Relaxed crystal structures

PrPdSb (P63/mmc), relaxed in PBEsol:
{"group": "P6_3/mmc", "cell": {"a": 4.562, "c": 7.971}, "sites": [["Pr", "2a", 0, 0, 0], ["Pd", "2c", "1/3", "2/3", 0.25], ["Sb", "2d", "1/3", "2/3", 0.75]]}
